Relaxed crystal structures

CaAcN3 (Cm), relaxed in PBEsol:
{"group": "Cm", "cell": {"a": 6.688, "b": 3.697, "c": 7.029, "beta": 114.61}, "sites": [["Ac", "2a", 0.758, 0, 0.19], ["Ca", "2a", 0.2584, 0, 0.7455], ["N", "2a", 0.0087, 0, -0.0172], ["N", "2a", 0.5777, 0, 0.4505], ["N", "2a", 0.4721, 0, 0.5586]]}

CaYN3 (Cm), relaxed in r2SCAN:
{"group": "Cm", "cell": {"a": 6.305, "b": 3.524, "c": 6.768, "beta": 114.7}, "sites": [["Y", "2a", 0.758, 0, 0.19], ["Ca", "2a", 0.2501, 0, 0.7534], ["N", "2a", 0.0203, 0, -0.0021], ["N", "2a", 0.558, 0, 0.4108], ["N", "2a", 0.4559, 0, 0.5344]]}

CaAcN3 (Cm), relaxed in PBEsol:
{"group": "Cm", "cell": {"a": 6.659, "b": 3.784, "c": 6.61, "beta": 102.7}, "sites": [["Ca", "2a", 0, 0, 0], ["Ac", "2a", 0.4195, 0, 0.4327], ["N", "2a", 0.1315, 0, 0.6806], ["N", "2a", 0.3001, 0, 0.8087], ["N", "2a", 0.7136, 0, 0.2296]]}

CdTh2N2 (I4/mmm), relaxed in r2SCAN:
{"group": "I4/mmm", "cell": {"a": 4.175, "c": 12.664}, "sites": [["Th", "4e", 0, 0, 0.3372], ["Cd", "2a", 0, 0, 0], ["N", "4d", 0, 0.5, 0.25]]}
